Relaxed structures from a DFT study of Ti(cyclo[CCHCHCHCH])Cl3 adsorbed on Al-terminated γ-TiAl(110)

They can include metastable forms and reference structures, such as a clean host or a free molecule. Learned potentials proposed many of the starting structures, and made any amorphous part.

A slab (Al48C5Cl3H4Ti37), relaxed in rev-vdW-DF2 with the first 48 atoms held:
97
Lattice="12.1905 0 0 -4.0635 11.2331 0 0 0 27.5" pbc="T T F"
Al 0 1.404 6
Al 4.064 1.404 6
Al 8.127 1.404 6
Al 0 4.212 6
Al 4.064 4.212 6
Al 8.127 4.212 6
Al 0 7.021 6
Al 4.064 7.021 6
Al 8.127 7.021 6
Al 0 9.829 6
Al 4.064 9.829 6
Al 8.127 9.829 6
Ti 2.032 0 7.404
Ti 6.095 0 7.404
Ti 10.159 0 7.404
Ti 2.032 2.808 7.404
Ti 6.095 2.808 7.404
Ti 10.159 2.808 7.404
Ti -2.032 5.617 7.404
Ti 2.032 5.617 7.404
Ti 6.095 5.617 7.404
Ti -2.032 8.425 7.404
Ti 2.032 8.425 7.404
Ti 6.095 8.425 7.404
Al 0 1.404 8.808
Al 4.064 1.404 8.808
Al 8.127 1.404 8.808
Al 0 4.212 8.808
Al 4.064 4.212 8.808
Al 8.127 4.212 8.808
Al 0 7.021 8.808
Al 4.064 7.021 8.808
Al 8.127 7.021 8.808
Al 0 9.829 8.808
Al 4.064 9.829 8.808
Al 8.127 9.829 8.808
Ti 2.032 0 10.212
Ti 6.095 0 10.212
Ti 10.159 0 10.212
Ti 2.032 2.808 10.212
Ti 6.095 2.808 10.212
Ti 10.159 2.808 10.212
Ti -2.032 5.617 10.212
Ti 2.032 5.617 10.212
Ti 6.095 5.617 10.212
Ti -2.032 8.425 10.212
Ti 2.032 8.425 10.212
Ti 6.095 8.425 10.212
Al -0.011 1.416 11.639
Al 4.077 1.404 11.62
Al 8.124 1.406 11.626
Al -0.011 4.195 11.642
Al 4.078 4.231 11.631
Al 8.135 4.203 11.639
Al -0.008 7.016 11.624
Al 4.066 7.013 11.639
Al 8.133 7.023 11.624
Al -0.001 9.826 11.625
Al 4.061 9.82 11.614
Al 8.118 9.84 11.641
Ti 2.05 0.017 13.021
Ti 10.113 0.016 13.029
Ti 2.118 2.829 13.028
Ti 6.083 2.817 13.04
Ti 10.159 5.598 13.033
Ti -2.036 8.431 13.045
Ti 2.011 8.409 13.026
Ti 6.109 8.419 13.026
Ti 2.033 11.226 13.037
Ti 1.997 5.601 13.061
Ti 6.151 5.608 13.07
Ti 10.112 2.786 13.166
Al -0.02 7.03 14.347
Al 4.068 7.009 14.346
Al 8.142 7.037 14.338
Al 4.048 9.781 14.309
Al 0.099 1.44 14.415
Al 4.077 1.403 14.373
Al 4.084 4.232 14.384
Al -0.009 9.838 14.354
Al 8.041 1.359 14.47
Al 0.033 4.213 14.464
Al 8.111 4.214 14.542
Al 8.203 9.84 14.518
Ti 10.255 2.557 15.965
H 6.341 10.352 16.31
C 11.713 0.976 16.373
C 7.346 10.761 16.41
Cl 8.498 1.087 16.773
Cl -0.293 4.134 16.795
Cl 8.599 4.303 16.803
C 0.823 1.065 16.978
H 1.392 1.989 17.073
C 8.408 10.09 17.085
H 8.412 9.036 17.366
C -2.794 11.037 17.402
H -1.844 10.829 17.893

A slab (Al48C5Cl3H4Ti37), relaxed in rev-vdW-DF2 with the first 48 atoms held:
97
Lattice="12.1905 0 0 -4.0635 11.2331 0 0 0 27.5" pbc="T T F"
Al 0 1.404 6
Al 4.064 1.404 6
Al 8.127 1.404 6
Al 0 4.212 6
Al 4.064 4.212 6
Al 8.127 4.212 6
Al 0 7.021 6
Al 4.064 7.021 6
Al 8.127 7.021 6
Al 0 9.829 6
Al 4.064 9.829 6
Al 8.127 9.829 6
Ti 2.032 0 7.404
Ti 6.095 0 7.404
Ti 10.159 0 7.404
Ti 2.032 2.808 7.404
Ti 6.095 2.808 7.404
Ti 10.159 2.808 7.404
Ti -2.032 5.617 7.404
Ti 2.032 5.617 7.404
Ti 6.095 5.617 7.404
Ti -2.032 8.425 7.404
Ti 2.032 8.425 7.404
Ti 6.095 8.425 7.404
Al 0 1.404 8.808
Al 4.064 1.404 8.808
Al 8.127 1.404 8.808
Al 0 4.212 8.808
Al 4.064 4.212 8.808
Al 8.127 4.212 8.808
Al 0 7.021 8.808
Al 4.064 7.021 8.808
Al 8.127 7.021 8.808
Al 0 9.829 8.808
Al 4.064 9.829 8.808
Al 8.127 9.829 8.808
Ti 2.032 0 10.212
Ti 6.095 0 10.212
Ti 10.159 0 10.212
Ti 2.032 2.808 10.212
Ti 6.095 2.808 10.212
Ti 10.159 2.808 10.212
Ti -2.032 5.617 10.212
Ti 2.032 5.617 10.212
Ti 6.095 5.617 10.212
Ti -2.032 8.425 10.212
Ti 2.032 8.425 10.212
Ti 6.095 8.425 10.212
Al -0.011 1.416 11.64
Al 4.076 1.404 11.62
Al 8.124 1.406 11.626
Al -0.011 4.195 11.642
Al 4.078 4.231 11.631
Al 8.135 4.204 11.639
Al -0.008 7.017 11.623
Al 4.066 7.013 11.638
Al 8.133 7.023 11.623
Al -0.002 9.827 11.625
Al 4.061 9.821 11.614
Al 8.118 9.841 11.642
Ti 2.048 0.018 13.022
Ti 10.112 0.017 13.032
Ti 2.118 2.829 13.029
Ti 6.082 2.817 13.039
Ti 10.16 5.598 13.032
Ti -2.036 8.431 13.045
Ti 2.01 8.41 13.025
Ti 6.108 8.419 13.025
Ti 2.031 11.226 13.036
Ti 1.997 5.602 13.06
Ti 6.15 5.609 13.069
Ti 10.111 2.787 13.166
Al -0.02 7.03 14.347
Al 4.067 7.01 14.346
Al 8.141 7.038 14.336
Al 4.045 9.782 14.309
Al 0.098 1.441 14.417
Al 4.076 1.404 14.373
Al 4.084 4.233 14.384
Al -0.009 9.838 14.354
Al 8.039 1.361 14.47
Al 0.034 4.214 14.463
Al 8.109 4.216 14.54
Al 8.206 9.838 14.518
Ti 10.25 2.564 15.963
H 6.313 10.366 16.284
C 11.7 0.977 16.372
C 7.318 10.766 16.398
Cl 8.486 1.102 16.775
Cl -0.289 4.132 16.795
Cl 8.603 4.316 16.8
C 0.806 1.05 16.985
H 1.384 1.969 17.089
C 8.37 10.08 17.074
H 8.36 9.025 17.351
C -2.824 11.016 17.403
H -1.88 10.795 17.898

A slab (Al48C5Cl3H4Ti37), relaxed in rev-vdW-DF2 with the first 48 atoms held:
97
Lattice="12.1905 0 0 -4.0635 11.2331 0 0 0 27.5" pbc="T T F"
Al 0 1.404 6
Al 4.064 1.404 6
Al 8.127 1.404 6
Al 0 4.212 6
Al 4.064 4.212 6
Al 8.127 4.212 6
Al 0 7.021 6
Al 4.064 7.021 6
Al 8.127 7.021 6
Al 0 9.829 6
Al 4.064 9.829 6
Al 8.127 9.829 6
Ti 2.032 0 7.404
Ti 6.095 0 7.404
Ti 10.159 0 7.404
Ti 2.032 2.808 7.404
Ti 6.095 2.808 7.404
Ti 10.159 2.808 7.404
Ti -2.032 5.617 7.404
Ti 2.032 5.617 7.404
Ti 6.095 5.617 7.404
Ti -2.032 8.425 7.404
Ti 2.032 8.425 7.404
Ti 6.095 8.425 7.404
Al 0 1.404 8.808
Al 4.064 1.404 8.808
Al 8.127 1.404 8.808
Al 0 4.212 8.808
Al 4.064 4.212 8.808
Al 8.127 4.212 8.808
Al 0 7.021 8.808
Al 4.064 7.021 8.808
Al 8.127 7.021 8.808
Al 0 9.829 8.808
Al 4.064 9.829 8.808
Al 8.127 9.829 8.808
Ti 2.032 0 10.212
Ti 6.095 0 10.212
Ti 10.159 0 10.212
Ti 2.032 2.808 10.212
Ti 6.095 2.808 10.212
Ti 10.159 2.808 10.212
Ti -2.032 5.617 10.212
Ti 2.032 5.617 10.212
Ti 6.095 5.617 10.212
Ti -2.032 8.425 10.212
Ti 2.032 8.425 10.212
Ti 6.095 8.425 10.212
Al -0.021 1.394 11.615
Al 4.092 1.428 11.605
Al 8.115 1.409 11.609
Al 4.08 4.24 11.642
Al 8.146 4.211 11.636
Al -0.014 7.006 11.618
Al 4.069 6.998 11.649
Al 8.139 7.043 11.64
Al 0.013 9.817 11.605
Al 4.053 9.799 11.604
Al -0.025 4.168 11.651
Al 8.114 9.871 11.681
Ti 2.171 0.029 12.99
Ti 2.111 2.815 13.043
Ti 6.111 2.853 13.031
Ti 10.157 5.6 13.004
Ti 1.997 8.374 13.013
Ti 6.1 8.422 13.049
Ti -2.005 8.466 13.042
Ti 2.025 11.22 12.982
Ti 10.007 0.005 13.054
Ti 1.948 5.572 13.078
Ti 6.212 5.61 13.112
Ti 10.081 2.732 13.153
Al 0.054 1.416 14.26
Al -0.049 7.021 14.35
Al 4.054 6.983 14.344
Al 3.991 9.755 14.303
Al 4.141 1.422 14.365
Al 4.092 4.237 14.378
Al 8.183 7.068 14.38
Al 0.035 9.838 14.351
Al 7.977 1.36 14.485
Al -0.04 4.176 14.509
Al 8.196 9.879 14.452
Al 8.23 4.202 14.618
C 11.728 0.006 15.96
Ti 10.3 2.115 16.14
H 5.677 10.328 16.42
H 1.256 1.381 16.497
C 0.268 0.984 16.741
Cl 7.843 1.192 16.733
C 6.458 11.024 16.711
Cl -0.251 4.081 16.763
Cl 8.772 4.143 16.86
C 10.555 0.534 17.922
C -0.453 1.294 17.926
H 9.796 0.52 18.701
H -0.131 1.988 18.698

A slab (Al48C5Cl3H4Ti37, net moment 0.6 μB), relaxed in rev-vdW-DF2 with the first 48 atoms held:
97
Lattice="12.1905 0 0 -4.0635 11.2331 0 0 0 27.5" pbc="T T F"
Al 0 1.404 6
Al 4.064 1.404 6
Al 8.127 1.404 6
Al 0 4.212 6
Al 4.064 4.212 6
Al 8.127 4.212 6
Al 0 7.021 6
Al 4.064 7.021 6
Al 8.127 7.021 6
Al 0 9.829 6
Al 4.064 9.829 6
Al 8.127 9.829 6
Ti 2.032 0 7.404
Ti 6.095 0 7.404
Ti 10.159 0 7.404
Ti 2.032 2.808 7.404
Ti 6.095 2.808 7.404
Ti 10.159 2.808 7.404
Ti -2.032 5.617 7.404
Ti 2.032 5.617 7.404
Ti 6.095 5.617 7.404
Ti -2.032 8.425 7.404
Ti 2.032 8.425 7.404
Ti 6.095 8.425 7.404
Al 0 1.404 8.808
Al 4.064 1.404 8.808
Al 8.127 1.404 8.808
Al 0 4.212 8.808
Al 4.064 4.212 8.808
Al 8.127 4.212 8.808
Al 0 7.021 8.808
Al 4.064 7.021 8.808
Al 8.127 7.021 8.808
Al 0 9.829 8.808
Al 4.064 9.829 8.808
Al 8.127 9.829 8.808
Ti 2.032 0 10.212
Ti 6.095 0 10.212
Ti 10.159 0 10.212
Ti 2.032 2.808 10.212
Ti 6.095 2.808 10.212
Ti 10.159 2.808 10.212
Ti -2.032 5.617 10.212
Ti 2.032 5.617 10.212
Ti 6.095 5.617 10.212
Ti -2.032 8.425 10.212
Ti 2.032 8.425 10.212
Ti 6.095 8.425 10.212
Al 0.01 1.383 11.604
Al 4.064 1.433 11.636
Al 8.129 1.398 11.634
Al -0.011 4.192 11.597
Al -0.013 7.045 11.593
Al 4.071 7.029 11.627
Al 8.123 9.787 11.635
Al 0.005 9.854 11.618
Al 4.071 4.232 11.676
Al 8.135 4.215 11.684
Al 8.116 7.016 11.671
Al 4.077 9.816 11.658
Ti 1.925 5.617 12.932
Ti 2.031 0.003 12.976
Ti 10.214 2.734 13.011
Ti 2.017 2.81 13.037
Ti -1.973 5.635 13.04
Ti -2.005 8.427 13.022
Ti 1.977 8.473 13.024
Ti 6.147 11.173 12.988
Ti 6.065 0.073 13.091
Ti 6.086 2.826 13.055
Ti 6.07 5.666 13.138
Ti 6.119 8.338 13.343
Al 0.017 1.363 14.332
Al 8.233 1.373 14.33
Al -0.008 7.039 14.348
Al 3.796 6.974 14.271
Al 8.269 9.843 14.342
Al -0.03 9.868 14.349
Al 3.972 1.451 14.381
Al 0.01 4.196 14.355
Al 3.954 9.848 14.388
Al 8.655 4.16 14.527
Al 8.313 6.984 14.558
Al 3.17 4.219 14.99
Cl 6.352 4.215 15.178
Cl 5.656 8.957 16.048
Ti 5.609 6.449 16.16
H 2.597 7.028 16.565
C 3.772 5.093 16.689
Cl 7.969 6.695 16.885
C 3.431 6.471 16.994
C 4.812 4.762 17.62
H 5.326 3.804 17.674
C 4.254 6.938 18.055
C 5.113 5.88 18.436
H 4.234 7.934 18.49
H 5.884 5.927 19.203
